Relaxed structures from a DFT study of gaseous NbO(OH)2; name: dihydroxooxoniobium

They can include metastable forms and fragments. An ion may have rearranged or come apart. Learned potentials proposed many of the starting structures.

The neutral form of NbO(OH)2 (2 H, 1 Nb and 3 O atoms, doublet), relaxed in ωB97X-D3(BJ):
6
pbc="F F F"
Nb 0.065 -0.335 0.082
O -0.31 -1.709 -0.841
O 1.614 0.661 -0.424
H 2.277 0.627 -1.113
O -1.354 0.454 1.086
H -2.292 0.303 1.209

The cation of NbO(OH)2 (2 H, 1 Nb and 3 O atoms, charge +1, singlet), relaxed in ωB97X-D3(BJ):
6
pbc="F F F"
Nb 0.254 -0.568 0.374
O -0.281 -1.62 -0.79
O 1.473 0.578 -0.38
H 1.882 0.82 -1.22
O -1.188 0.337 1.061
H -2.14 0.455 0.956

The anion of NbO(OH)2 (2 H, 1 Nb and 3 O atoms, charge -1, singlet), relaxed in ωB97X-D3(BJ):
6
pbc="F F F"
Nb -0.012 -0.13 -0.046
O -0.152 -1.763 -0.586
O 1.628 0.838 -0.54
H 2.312 0.413 -1.058
O -1.505 0.592 1.014
H -2.27 0.051 1.215
